Relaxed point defects in TiSn9O20 (C2/m)

Each is one defect in a periodic cell, named by the atoms that it adds and removes. Nearby atoms may have rearranged, and its site needn't be the most stable one. Unless it was free, the lattice is the bulk crystal's, which may come from another functional.

One O vacancy (O59Sn27Ti3, charge +2), loosely relaxed in r2SCAN:
89
Lattice="0.3188 -6.7054 -7.4182 -6.8705 3.3527 -7.4155 7.5081 3.3527 -7.421" pbc="T T T"
O -0.523 -1.282 -19.342
Sn 0.674 -0.001 -18.315
O 2.205 -1.28 -17.949
O 2.199 1.287 -17.934
O 0.19 3.319 -17.377
Sn 3.599 0.002 -17.086
O -0.179 -0.021 -16.556
O 5.009 -1.307 -16.329
O -2.218 -2.064 -16.215
Sn -2.198 0.002 -16.221
Sn -0.761 3.354 -15.561
O 2.544 0.011 -15.29
O 0.649 -1.993 -14.817
O 0.62 2.007 -14.826
O 0.632 4.755 -14.82
Ti 0.63 -0.011 -14.722
O 5.9 -3.352 -14.47
O -1.314 -0.019 -14.347
Sn 2.034 -3.359 -14.105
Sn 2.02 3.347 -14.123
O -1.596 -3.352 -13.752
O 5.463 -0.011 -13.769
O -1.734 3.36 -13.767
Sn -3.553 -3.354 -13.454
O 3.47 -2.049 -13.392
Sn 3.438 0.005 -13.392
O -3.735 1.285 -13.364
O 3.454 2.059 -13.381
O -3.787 -1.343 -13.319
O 1.392 0 -12.977
Sn 4.886 -3.347 -12.643
Sn -2.338 -0.008 -12.571
O 1.111 -3.379 -12.276
O 1.07 3.332 -12.318
O 6.349 -2.064 -11.916
Sn 6.253 0.012 -11.865
Sn -0.941 3.344 -11.883
Sn -0.892 -3.358 -11.805
O -0.937 -1.315 -11.802
O -0.945 1.302 -11.806
O -2.938 -3.36 -11.492
O 4.24 -0.025 -11.474
O -2.955 3.376 -11.457
Sn 0.476 -0.006 -11.101
O 3.972 -3.371 -10.779
O -3.289 0.004 -10.768
O 3.895 3.369 -10.821
Sn 1.935 -3.357 -10.398
O 1.903 -1.316 -10.419
Sn -5.304 0.004 -10.391
O 1.893 1.307 -10.421
O -5.32 2.058 -10.353
Sn 1.882 3.35 -10.441
O -0.131 3.415 -9.992
O -0.086 -3.385 -9.93
Sn 3.285 -0.004 -9.651
Sn -3.901 3.348 -9.627
O -0.43 0.003 -9.242
O -2.496 -2.06 -8.903
O 4.686 -1.305 -8.87
Sn -2.474 -0.009 -8.867
O 4.696 1.314 -8.904
Sn 4.639 3.355 -8.908
O -2.522 2.055 -8.823
O 2.664 -3.375 -8.475
O -4.515 -0.018 -8.493
O 2.637 3.389 -8.525
Sn -1.029 3.353 -8.173
Sn -1.075 -3.36 -8.141
O 2.253 -0.012 -7.859
O -5.008 3.353 -7.707
Ti 0.33 0.002 -7.455
O 0.345 1.995 -7.451
O 0.309 -4.767 -7.368
O 0.31 -2.017 -7.418
O -1.613 0.006 -6.987
Sn 1.691 -3.351 -6.678
Sn 3.116 -0.007 -5.97
O 3.163 2.052 -5.98
O -4.093 1.338 -5.934
O 1.088 0.003 -5.614
Sn -2.64 0.003 -5.205
O 0.759 -3.306 -4.863
O -1.255 -1.301 -4.419
O -1.247 1.307 -4.429
Sn 0.198 0.002 -3.8
O 1.567 1.291 -2.95
O -0.791 0.01 -1.943
Ti -0.1 0.001 -0.284

One Ti vacancy (O60Sn27Ti2, charge -4), loosely relaxed in r2SCAN:
89
Lattice="0.3188 -6.7054 -7.4182 -6.8705 3.3527 -7.4155 7.5081 3.3527 -7.421" pbc="T T T"
O 1.788 0.006 -20.239
O -0.65 -1.31 -19.178
Sn 0.826 0.006 -18.562
O 2.206 -1.32 -17.727
O 2.204 1.334 -17.72
O 0.182 3.349 -17.401
Sn 3.613 0.011 -17.056
O -0.08 0.004 -16.674
O -2.089 -2.028 -16.396
O 4.995 -1.284 -16.322
Sn -2.124 0 -16.34
Sn -0.738 3.395 -15.546
O 2.582 -0.009 -15.243
Ti 0.65 0.023 -14.864
O 0.644 -2.006 -14.843
O 0.641 1.929 -14.831
O 0.636 4.589 -14.824
O 5.686 -3.366 -14.384
O -1.296 -0.013 -14.423
Sn 2.027 -3.357 -14.114
Sn 2.015 3.397 -14.111
O -1.749 -3.316 -13.777
O 5.413 -0.004 -13.765
O -1.761 3.32 -13.738
Sn -3.865 -3.344 -13.416
O -3.714 -1.27 -13.369
O -3.765 1.311 -13.384
O 3.421 2.043 -13.374
O 3.368 -2.035 -13.294
Sn 3.397 -0.002 -13.343
O 1.358 -0.005 -12.986
Sn 4.866 -3.354 -12.639
Sn -2.33 0.019 -12.641
O 1.051 -3.322 -12.302
O 1.094 3.32 -12.255
Sn -0.972 -3.349 -11.886
Sn 6.256 -0.02 -11.886
O 6.216 -2.046 -11.774
O -0.952 -1.29 -11.837
O -0.94 1.313 -11.844
Sn -0.928 3.372 -11.847
O -2.969 -3.334 -11.467
O 4.226 0.004 -11.446
O -2.952 3.326 -11.444
Sn 0.478 0 -11.127
O 3.908 -3.325 -10.811
O -3.27 -0.004 -10.809
O 3.924 3.334 -10.788
O -5.26 2.046 -10.481
Sn 1.884 -3.371 -10.408
O 1.896 -1.313 -10.411
Sn -5.301 0.021 -10.369
O 1.908 1.29 -10.417
Sn 1.928 3.349 -10.368
O -0.137 -3.319 -9.999
O -0.095 3.321 -9.953
Sn 3.286 -0.019 -9.613
Sn -3.911 3.355 -9.616
O -0.402 0.006 -9.268
O -2.413 2.036 -8.96
O -2.465 -2.042 -8.88
O 4.721 -1.311 -8.871
Sn -2.441 0.003 -8.911
O 4.669 1.27 -8.884
Sn 4.821 3.345 -8.839
O 2.717 -3.32 -8.517
O -4.458 0.003 -8.49
O 2.705 3.316 -8.478
Sn -1.059 -3.396 -8.143
Sn -1.07 3.358 -8.141
O -4.73 3.369 -7.871
O 2.252 0.012 -7.832
O 0.32 -4.588 -7.43
O 0.315 -1.929 -7.424
Ti 0.306 -0.023 -7.391
O 0.312 2.007 -7.412
O -1.626 0.01 -7.012
Sn 1.694 -3.394 -6.709
Sn 3.08 0 -5.915
O -4.038 1.284 -5.935
O 3.045 2.029 -5.859
O 1.036 -0.003 -5.581
Sn -2.658 -0.011 -5.199
O 0.773 -3.348 -4.855
O -1.248 -1.334 -4.537
O -1.251 1.32 -4.526
Sn 0.129 -0.006 -3.693
O 1.605 1.31 -3.076
O -0.832 -0.015 -2.016

One Ti vacancy (O60Sn27Ti2, charge -3, atomic moments summing to 0.8 μB), loosely relaxed in r2SCAN:
89
Lattice="0.3188 -6.7054 -7.4182 -6.8705 3.3527 -7.4155 7.5081 3.3527 -7.421" pbc="T T T"
O 1.773 0.013 -20.264
O -0.644 -1.309 -19.19
Sn 0.817 0.004 -18.553
O 2.207 -1.318 -17.751
O 2.204 1.329 -17.742
O 0.188 3.352 -17.393
Sn 3.61 0.008 -17.057
O -0.085 0.004 -16.67
O -2.105 -2.032 -16.38
O 5.002 -1.286 -16.318
Sn -2.129 0 -16.33
Sn -0.742 3.383 -15.549
O 2.579 -0.009 -15.247
Ti 0.65 0.019 -14.858
O 0.643 -2.005 -14.842
O 0.641 1.944 -14.835
O 0.638 4.617 -14.828
O 5.715 -3.363 -14.386
O -1.297 -0.01 -14.42
Sn 2.027 -3.356 -14.113
Sn 2.019 3.382 -14.112
O -1.748 -3.323 -13.775
O 5.423 -0.005 -13.763
O -1.751 3.328 -13.741
Sn -3.847 -3.348 -13.409
O -3.72 -1.277 -13.372
O -3.759 1.31 -13.381
O 3.43 2.043 -13.375
O 3.382 -2.037 -13.305
Sn 3.399 -0.003 -13.345
O 1.36 -0.003 -12.99
Sn 4.864 -3.354 -12.631
Sn -2.328 0.014 -12.638
O 1.053 -3.327 -12.301
O 1.089 3.328 -12.265
Sn -0.968 -3.348 -11.882
Sn 6.253 -0.016 -11.877
O 6.222 -2.045 -11.783
O -0.951 -1.293 -11.834
O -0.941 1.312 -11.84
Sn -0.931 3.366 -11.843
O -2.969 -3.338 -11.466
O 4.227 0.006 -11.447
O -2.955 3.33 -11.449
Sn 0.478 0 -11.127
O 3.91 -3.33 -10.806
O -3.271 -0.006 -10.808
O 3.925 3.339 -10.789
O -5.266 2.045 -10.472
Sn 1.887 -3.366 -10.412
O 1.897 -1.311 -10.415
Sn -5.297 0.016 -10.378
O 1.907 1.294 -10.421
Sn 1.924 3.348 -10.373
O -0.133 -3.328 -9.989
O -0.098 3.327 -9.954
Sn 3.284 -0.014 -9.617
Sn -3.908 3.354 -9.624
O -0.404 0.003 -9.265
O -2.474 -2.043 -8.88
O 4.715 -1.31 -8.874
Sn -2.444 0.003 -8.909
O 4.676 1.278 -8.882
O -2.426 2.037 -8.949
Sn 4.803 3.348 -8.846
O 2.707 -3.328 -8.514
O -4.468 0.005 -8.492
O 2.704 3.324 -8.48
Sn -1.063 -3.382 -8.143
Sn -1.071 3.357 -8.141
O -4.759 3.365 -7.869
O 2.253 0.01 -7.835
O 0.318 -4.618 -7.427
O 0.314 -1.943 -7.42
Ti 0.306 -0.018 -7.397
O 0.313 2.006 -7.413
O -1.623 0.009 -7.008
Sn 1.698 -3.382 -6.706
Sn 3.085 0.001 -5.925
O -4.046 1.287 -5.937
O 3.062 2.032 -5.875
O 1.041 -0.003 -5.585
Sn -2.654 -0.008 -5.198
O 0.768 -3.351 -4.862
O -1.248 -1.329 -4.514
O -1.252 1.318 -4.503
Sn 0.138 -0.004 -3.702
O 1.6 1.31 -3.065
O -0.817 -0.016 -1.991

One Sn vacancy (O60Sn26Ti3, charge -4), loosely relaxed in r2SCAN:
89
Lattice="0.3188 -6.7054 -7.4182 -6.8705 3.3527 -7.4155 7.5081 3.3527 -7.421" pbc="T T T"
O 1.716 -0.084 -20.384
O -0.635 -1.308 -19.22
Sn 0.835 -0.014 -18.53
O 2.229 -1.311 -17.797
O 2.23 1.298 -17.824
O 0.178 3.336 -17.41
Sn 3.714 -0.003 -16.997
O -0.104 0 -16.671
O -2.169 -2.06 -16.307
O 4.922 -1.384 -16.329
Sn -2.144 0.003 -16.32
Sn -0.747 3.373 -15.571
O 2.532 0.002 -15.257
O 0.64 -1.99 -14.857
Ti 0.667 -0.01 -14.828
O 0.629 1.995 -14.835
O 0.621 4.676 -14.825
O 5.894 -3.398 -14.396
O -1.309 -0.003 -14.423
Sn 2.024 -3.39 -14.121
Sn 2.019 3.384 -14.124
O -1.747 3.346 -13.759
O -1.725 -3.337 -13.737
O 5.431 -0.005 -13.717
Sn -3.769 -3.352 -13.361
O 3.43 -2.067 -13.377
O -3.759 -1.295 -13.388
Sn 3.48 -0.007 -13.399
O -3.759 1.31 -13.404
O 3.41 2.057 -13.39
O 1.393 -0.01 -12.997
Sn 4.873 -3.332 -12.626
Sn -2.352 0.013 -12.65
O 1.091 -3.342 -12.331
O 1.072 3.365 -12.29
O -0.96 -1.283 -11.867
Sn 6.235 -0.002 -11.92
O -0.934 1.313 -11.873
Sn -0.944 3.356 -11.863
Sn -0.942 -3.351 -11.775
O 6.264 -2.068 -11.806
O -2.973 -3.342 -11.477
O -2.96 3.33 -11.453
O 4.204 0.005 -11.413
Sn 0.47 -0.016 -11.131
O 3.901 -3.337 -10.8
O -3.296 0.083 -10.839
O 3.9 3.263 -10.829
O -5.301 2.041 -10.451
Sn 1.848 -3.346 -10.381
O 1.907 -1.283 -10.402
Sn -5.307 -0.014 -10.409
O 1.867 1.319 -10.441
Sn 1.898 3.36 -10.391
O -0.084 -3.356 -9.996
O -0.134 3.364 -9.967
Sn 3.273 0.044 -9.618
Sn -3.908 3.312 -9.62
O -0.423 0.049 -9.279
O -2.587 -1.972 -8.916
O 4.693 -1.293 -8.867
Sn -2.468 -0.044 -8.906
O 4.714 1.328 -8.883
O -2.476 2.028 -8.896
Sn 4.736 3.394 -8.898
O 2.706 -3.353 -8.499
O -4.534 0.089 -8.51
O 2.671 3.26 -8.497
Sn -1.072 3.331 -8.124
O 2.285 0.101 -7.842
O -4.894 3.261 -7.837
Ti 0.302 -6.595 -7.422
O 0.468 -4.846 -7.355
O 0.472 -1.852 -7.352
Ti 0.288 -0.103 -7.433
O 0.311 2.022 -7.43
O -1.629 0.043 -6.993
Sn 1.635 -3.353 -6.744
Sn 3.078 0.003 -5.946
O -4.05 1.297 -5.932
O 3.155 2.047 -5.925
O 1.066 0.093 -5.553
Sn -2.644 -0.034 -5.219
O 0.76 -3.366 -4.886
O -1.237 -1.297 -4.413
O -1.29 1.295 -4.422
Sn 0.158 0.034 -3.703
O 1.615 1.293 -2.985
O -0.723 -0.046 -1.844

One Sn vacancy (O60Sn26Ti3, charge -3, atomic moments summing to 0.8 μB), loosely relaxed in r2SCAN:
89
Lattice="0.3188 -6.7054 -7.4182 -6.8705 3.3527 -7.4155 7.5081 3.3527 -7.421" pbc="T T T"
O 1.712 -0.078 -20.387
O -0.633 -1.307 -19.224
Sn 0.83 -0.012 -18.536
O 2.234 -1.308 -17.8
O 2.232 1.299 -17.824
O 0.18 3.335 -17.41
Sn 3.689 0.001 -17.005
O -0.101 0.001 -16.674
O -2.168 -2.056 -16.306
O 4.966 -1.36 -16.321
Sn -2.145 0.002 -16.319
Sn -0.745 3.369 -15.569
O 2.548 0.001 -15.257
O 0.642 -1.986 -14.849
Ti 0.657 -0.006 -14.836
O 0.636 1.991 -14.839
O 0.627 4.675 -14.832
O 5.888 -3.393 -14.402
O -1.305 -0.004 -14.422
Sn 2.023 -3.386 -14.117
Sn 2.019 3.382 -14.121
O -1.746 3.345 -13.759
O -1.732 -3.337 -13.745
O 5.419 -0.009 -13.746
Sn -3.776 -3.348 -13.361
O 3.432 -2.063 -13.373
O -3.759 -1.296 -13.384
Sn 3.449 -0.004 -13.377
O -3.761 1.304 -13.395
O 3.42 2.056 -13.382
O 1.383 -0.005 -12.998
Sn 4.869 -3.343 -12.626
Sn -2.35 0.009 -12.648
O 1.087 -3.342 -12.314
O 1.074 3.36 -12.288
O -0.955 -1.288 -11.858
Sn 6.236 -0.007 -11.915
O -0.942 1.313 -11.867
Sn -0.946 3.357 -11.863
Sn -0.942 -3.351 -11.813
O 6.259 -2.065 -11.822
O -2.967 -3.344 -11.464
O -2.964 3.34 -11.452
O 4.207 -0.002 -11.421
Sn 0.468 -0.001 -11.131
O 3.9 -3.341 -10.801
O -3.289 0.052 -10.827
O 3.91 3.295 -10.819
Sn 1.857 -3.348 -10.378
O 1.891 -1.291 -10.404
Sn -5.305 -0.012 -10.407
O 1.88 1.317 -10.437
O -5.295 2.039 -10.446
Sn 1.9 3.36 -10.392
O -0.118 -3.35 -9.979
O -0.127 3.367 -9.969
Sn 3.273 0.028 -9.616
Sn -3.91 3.326 -9.62
O -0.423 0.047 -9.278
O -2.548 -1.99 -8.903
O 4.695 -1.298 -8.871
Sn -2.459 -0.021 -8.905
O 4.71 1.317 -8.889
O -2.477 2.039 -8.899
Sn 4.742 3.373 -8.897
O 2.701 -3.352 -8.499
O -4.516 0.056 -8.506
O 2.686 3.3 -8.494
Sn -1.067 3.337 -8.13
O 2.283 0.092 -7.842
O -4.897 3.265 -7.838
Ti 0.306 -6.595 -7.423
O 0.459 -4.842 -7.362
O 0.462 -1.86 -7.358
Ti 0.295 -0.108 -7.431
O 0.315 2.026 -7.427
O -1.631 0.043 -6.995
Sn 1.634 -3.354 -6.741
Sn 3.079 -0.001 -5.947
O -4.053 1.302 -5.932
O 3.148 2.046 -5.93
O 1.065 0.084 -5.554
Sn -2.645 -0.017 -5.219
O 0.754 -3.366 -4.884
O -1.25 -1.305 -4.43
O -1.28 1.299 -4.415
Sn 0.158 0.014 -3.711
O 1.589 1.298 -2.979
O -0.729 -0.047 -1.851

One interstitial O atom (O61Sn27Ti3, charge -2), loosely relaxed in r2SCAN:
91
Lattice="0.3188 -6.7054 -7.4182 -6.8705 3.3527 -7.4155 7.5081 3.3527 -7.421" pbc="T T T"
O 1.478 -0.492 -20.565
O -0.637 -1.257 -19.166
Sn 0.908 0.165 -18.66
O 2.233 -1.248 -17.887
O 0.174 3.287 -17.429
O 2.075 1.299 -17.311
Sn 3.62 -0.001 -17.005
O -0.138 -0.002 -16.718
O -2.156 -2.075 -16.325
O 5.036 -1.311 -16.288
Sn -2.183 -0.042 -16.253
Sn -0.761 3.283 -15.599
O 2.626 -0.111 -15.201
Ti 0.684 0.043 -14.989
O 0.639 4.629 -15.026
O 0.689 2.007 -14.853
O 0.631 -2 -14.842
Ti 0.608 6.601 -14.842
O 5.852 -3.415 -14.427
O -1.187 0.124 -14.433
Sn 2.027 -3.348 -14.108
Sn 2.044 3.413 -14.142
O -3.331 -1.241 -13.799
O 5.422 0.037 -13.764
O -1.73 3.351 -13.762
O -1.759 -3.418 -13.736
O 3.446 2.092 -13.381
Sn -3.87 -3.197 -13.27
O 3.45 -2.059 -13.335
Sn 3.391 0.014 -13.322
O -3.749 1.284 -13.338
O 1.37 0.029 -13.006
Sn -2.25 0.042 -12.666
Sn 4.865 -3.364 -12.601
O 1.087 -3.345 -12.279
O -5.153 -1.81 -12.304
O 1.068 3.36 -12.314
Sn -0.935 -3.342 -11.868
O 6.256 -1.996 -11.916
Sn 6.22 0.06 -11.876
O -0.908 -1.29 -11.846
O -0.936 1.35 -11.801
Sn -0.944 3.415 -11.842
O -2.937 -3.316 -11.406
O 4.21 0.004 -11.441
O -2.97 3.359 -11.446
Sn 0.499 0.029 -11.148
O 3.904 -3.347 -10.774
O -3.247 -0.057 -10.839
O 3.893 3.4 -10.804
Sn -5.279 -0.088 -10.479
Sn 1.887 -3.357 -10.374
O 1.893 -1.296 -10.424
O 1.906 1.335 -10.414
O -5.29 2.02 -10.368
Sn 1.883 3.4 -10.412
O -0.129 -3.346 -9.958
O -0.114 3.362 -9.952
Sn 3.26 -0.003 -9.618
Sn -3.926 3.335 -9.598
O -0.402 -0.012 -9.26
O -2.47 -2.045 -8.854
O 4.657 -1.332 -8.875
Sn -2.45 0.001 -8.915
O 4.689 1.28 -8.901
O -2.464 2.043 -8.916
Sn 4.722 3.339 -8.909
O 2.637 -3.341 -8.478
O -4.459 0.078 -8.519
O 2.687 3.376 -8.503
Sn -1.047 -3.363 -8.121
Sn -1.074 3.334 -8.109
O 2.249 0.001 -7.832
O -4.948 3.391 -7.807
O 0.276 -4.749 -7.368
O 0.354 -2.031 -7.412
Ti 0.317 -0.079 -7.413
O 0.332 1.994 -7.412
O -1.607 0.007 -6.998
Sn 1.729 -3.541 -6.548
Sn 3.091 -0.024 -5.932
O -4.078 1.387 -5.937
O 3.121 2.033 -5.944
O 1.042 -0.004 -5.582
Sn -2.666 0.085 -5.218
O 0.676 -2.931 -4.873
O -1.362 -1.254 -4.386
O -1.242 1.321 -4.41
Sn 0.154 -0.048 -3.711
O 1.566 1.289 -3.004
O -0.774 -0.017 -1.873

One interstitial O atom (O61Sn27Ti3, charge -1, atomic moments summing to 0.9 μB), loosely relaxed in r2SCAN:
91
Lattice="0.3188 -6.7054 -7.4182 -6.8705 3.3527 -7.4155 7.5081 3.3527 -7.421" pbc="T T T"
Ti 0.975 -0.012 -22.101
O -0.786 -1.287 -19.008
Sn 0.819 0.014 -18.598
O 2.243 -1.282 -17.873
O 2.187 1.326 -17.711
O 0.173 3.293 -17.426
Sn 3.611 0.03 -17.043
O -0.078 0.031 -16.674
O -2.173 -2.041 -16.278
O 5.022 -1.276 -16.311
Sn -2.125 0.001 -16.308
Sn -0.756 3.339 -15.588
O 2.593 0.002 -15.247
O 0.708 4.649 -15.143
Ti 0.658 0.052 -14.863
O 0.648 -1.978 -14.838
O 0.662 2.018 -14.837
O 5.862 -3.354 -14.4
O -1.252 0.064 -14.413
Sn 2.038 -3.316 -14.113
Sn 2.018 3.437 -14.107
O -1.684 -3.351 -13.751
O 5.447 0.043 -13.769
O -1.715 3.417 -13.747
O -3.573 -1.223 -13.5
Sn -3.697 -3.279 -13.362
O 3.451 -2.019 -13.359
O -3.734 1.344 -13.374
O 3.446 2.097 -13.372
Sn 3.412 0.04 -13.347
O 0.824 5.674 -13.132
O 1.377 0.03 -12.994
O -5.567 -2.59 -12.873
Sn 4.85 -3.343 -12.605
Sn -2.295 0.067 -12.621
O 1.096 -3.326 -12.283
O 1.072 3.26 -12.282
O 6.261 -2.04 -11.887
Sn 6.267 0.015 -11.891
Sn -0.912 -3.316 -11.847
O -0.923 -1.266 -11.832
O -0.942 1.349 -11.799
Sn -0.945 3.399 -11.832
O 4.241 0.013 -11.455
O -2.929 -3.285 -11.444
O -2.974 3.333 -11.438
Sn 0.492 0.038 -11.124
O 3.901 -3.281 -10.783
O -3.277 0.006 -10.803
O 3.932 3.373 -10.797
Sn 1.902 -3.327 -10.381
O 1.898 -1.277 -10.412
Sn -5.302 0.013 -10.354
O 1.916 1.326 -10.405
O -5.295 2.06 -10.394
Sn 1.919 3.371 -10.398
O -0.109 -3.313 -9.96
O -0.092 3.366 -9.951
Sn 3.286 0.012 -9.625
Sn -3.916 3.358 -9.601
O -0.401 0.027 -9.246
O -2.471 -2.023 -8.88
O 4.685 -1.302 -8.866
Sn -2.439 0.02 -8.902
O 4.693 1.309 -8.89
O -2.472 2.069 -8.878
Sn 4.759 3.369 -8.89
O 2.701 -3.325 -8.492
O -4.453 0.028 -8.473
O 2.712 3.382 -8.495
Sn -1.06 -3.332 -8.143
Sn -1.045 3.37 -8.144
O 2.256 0.024 -7.83
O -4.925 3.352 -7.799
O 0.31 -4.664 -7.435
O 0.334 -1.978 -7.407
Ti 0.332 0.007 -7.391
O 0.341 2.023 -7.413
O -1.601 0.028 -6.989
Sn 1.727 -3.366 -6.682
Sn 3.095 0.023 -5.926
O -4.05 1.363 -5.917
O 3.111 2.066 -5.93
O 1.042 0.024 -5.562
Sn -2.635 0.029 -5.204
O 0.791 -3.279 -4.862
O -1.261 -1.285 -4.407
O -1.256 1.336 -4.4
Sn 0.145 0.018 -3.659
O 1.591 1.325 -2.989
O -0.737 0.037 -1.805

One interstitial Ti atom (O60Sn27Ti4, charge +4), loosely relaxed in r2SCAN:
91
Lattice="0.3188 -6.7054 -7.4182 -6.8705 3.3527 -7.4155 7.5081 3.3527 -7.421" pbc="T T T"
O 1.717 0.054 -20.45
O -0.583 -1.216 -19.317
Sn 0.849 0.07 -18.624
O 2.193 -1.329 -17.877
O 2.202 1.31 -17.764
O 0.208 3.41 -17.425
Sn 3.637 -0.009 -17.119
O -0.114 -0.081 -16.725
O 5.044 -1.287 -16.372
O -2.131 -2.037 -16.277
Sn -2.152 0.036 -16.322
Sn -0.738 3.511 -15.665
O 2.619 -0.092 -15.269
Ti 0.803 -0.331 -15.156
O 0.719 2.064 -14.979
O 0.641 -2.087 -14.814
O 0.615 4.741 -14.793
O 5.893 -3.272 -14.409
O -1.133 0.22 -14.32
Sn 2.106 3.522 -14.163
Sn 2.077 -3.482 -14.091
O 5.437 -0.025 -13.781
O -1.724 -3.368 -13.747
O -1.528 3.085 -13.682
O -3.71 -1.311 -13.476
Sn -3.759 -3.337 -13.377
Ti -0.073 1.57 -13.388
O 3.408 2.086 -13.405
O 3.362 -2.025 -13.335
Sn 3.428 0.037 -13.344
O -3.692 1.271 -13.341
O 1.24 0.224 -13.06
Sn 4.856 -3.256 -12.631
Sn -2.411 -0.121 -12.536
O 0.926 3.095 -12.389
O 1.097 -3.409 -12.303
Sn -0.915 -3.396 -11.856
O -0.895 -1.309 -11.89
Sn 6.27 0.023 -11.908
O 6.243 -2.007 -11.801
O -0.985 1.314 -11.723
Sn -1.061 3.556 -11.626
O -2.94 -3.256 -11.489
O 4.233 0.054 -11.458
O -3.019 3.394 -11.45
Sn 0.451 -0.136 -10.938
O 3.935 -3.378 -10.804
O -3.275 -0.061 -10.75
O 3.892 3.301 -10.791
O 1.971 -1.34 -10.475
Sn 1.912 -3.383 -10.405
Sn -5.294 0.019 -10.409
O 1.851 1.262 -10.415
O -5.267 2.052 -10.437
Sn 1.902 3.304 -10.39
O -0.107 -3.255 -9.971
O -0.091 3.383 -9.902
Sn 3.292 -0.007 -9.628
Sn -3.937 3.37 -9.589
O -0.455 -0.045 -9.177
O 4.76 -1.268 -8.875
O -2.493 2.036 -8.939
Sn 4.712 3.395 -8.884
O -2.536 -2.052 -8.845
Sn -2.478 -0.02 -8.838
O 4.625 1.347 -8.813
O 2.717 -3.302 -8.498
O -4.495 0.072 -8.511
O 2.675 3.383 -8.487
Sn -1.078 -3.326 -8.16
Sn -1.103 3.25 -8.106
O 2.265 -0.048 -7.837
O -4.942 3.314 -7.827
O 0.338 -4.674 -7.473
Ti 0.299 -6.608 -7.443
O 0.298 -1.997 -7.371
O 0.332 1.962 -7.419
Ti 0.309 -0.038 -7.313
O -1.626 0.031 -6.955
Sn 1.715 -3.328 -6.713
Sn 3.134 -0.05 -5.969
O 3.259 2 -5.992
O -4.058 1.337 -5.841
O 1.092 0.013 -5.563
Sn -2.641 -0.025 -5.168
O 0.791 -3.402 -4.892
O -1.232 -1.307 -4.442
O -1.277 1.286 -4.364
Sn 0.164 -0.011 -3.689
O 1.549 1.303 -2.946
O -0.751 -0.046 -1.822

One interstitial Ti atom (O60Sn27Ti4, charge +3, atomic moments summing to 0.9 μB), loosely relaxed in r2SCAN:
91
Lattice="0.3188 -6.7054 -7.4182 -6.8705 3.3527 -7.4155 7.5081 3.3527 -7.421" pbc="T T T"
O 1.705 0.051 -20.439
O -0.589 -1.244 -19.323
Sn 0.828 0.049 -18.602
O 2.207 -1.33 -17.896
O 2.195 1.309 -17.77
O 0.204 3.427 -17.433
Sn 3.624 -0.008 -17.098
O -0.121 -0.079 -16.727
O 5.05 -1.284 -16.373
O -2.146 -2.038 -16.274
Sn -2.145 0.034 -16.311
Sn -0.731 3.512 -15.662
O 2.627 -0.084 -15.266
Ti 0.77 -0.24 -15.088
O 0.746 2.1 -15.032
O 0.632 -2.067 -14.791
O 0.619 4.759 -14.796
O 5.891 -3.274 -14.409
O -1.228 0.163 -14.331
Sn 2.098 3.512 -14.165
Sn 2.061 -3.441 -14.099
O 5.433 -0.023 -13.781
O -1.734 -3.373 -13.746
O -1.544 3.089 -13.706
O -3.736 -1.315 -13.451
Ti -0.066 1.514 -13.451
Sn -3.768 -3.34 -13.365
O 3.42 2.088 -13.41
O 3.378 -2.03 -13.328
Sn 3.413 0.035 -13.343
O -3.715 1.275 -13.326
O 1.288 0.168 -12.991
Sn 4.855 -3.278 -12.625
Sn -2.407 -0.122 -12.544
O 0.952 3.099 -12.392
O 1.098 -3.417 -12.294
Sn -0.918 -3.395 -11.856
O -0.904 -1.326 -11.873
Sn 6.265 0.017 -11.91
O 6.239 -2.015 -11.806
O -0.981 1.283 -11.734
Sn -1.033 3.508 -11.667
O -2.946 -3.267 -11.475
O 4.235 0.057 -11.457
O -3.002 3.393 -11.452
Sn 0.465 -0.129 -10.965
O 3.935 -3.385 -10.797
O -3.278 -0.061 -10.755
O 3.9 3.303 -10.795
O 1.97 -1.344 -10.453
Sn 1.914 -3.386 -10.4
Sn -5.295 0.013 -10.405
O 1.859 1.268 -10.391
O -5.263 2.05 -10.438
Sn 1.901 3.308 -10.405
O -0.105 -3.271 -9.966
O -0.092 3.384 -9.916
Sn 3.294 -0.005 -9.626
Sn -3.925 3.363 -9.591
O -0.441 -0.047 -9.187
O -2.528 -2.043 -8.852
O 4.759 -1.263 -8.884
O -2.471 2.047 -8.933
Sn 4.711 3.399 -8.885
Sn -2.465 -0.009 -8.849
O 4.631 1.351 -8.815
O 2.714 -3.307 -8.492
O -4.482 0.09 -8.512
O 2.677 3.393 -8.496
Sn -1.08 -3.32 -8.158
Sn -1.085 3.293 -8.104
O 2.267 -0.047 -7.834
O -4.941 3.318 -7.826
O 0.334 -4.671 -7.468
Ti 0.3 -6.61 -7.435
O 0.296 -1.991 -7.37
O 0.332 1.969 -7.419
Ti 0.315 -0.022 -7.322
O -1.62 0.035 -6.961
Sn 1.711 -3.324 -6.71
Sn 3.142 -0.044 -5.969
O 3.237 2.009 -6.001
O -4.058 1.335 -5.85
O 1.093 0.018 -5.565
Sn -2.64 -0.025 -5.175
O 0.784 -3.4 -4.889
O -1.229 -1.307 -4.449
O -1.274 1.285 -4.367
Sn 0.167 -0.013 -3.69
O 1.555 1.298 -2.945
O -0.749 -0.041 -1.823
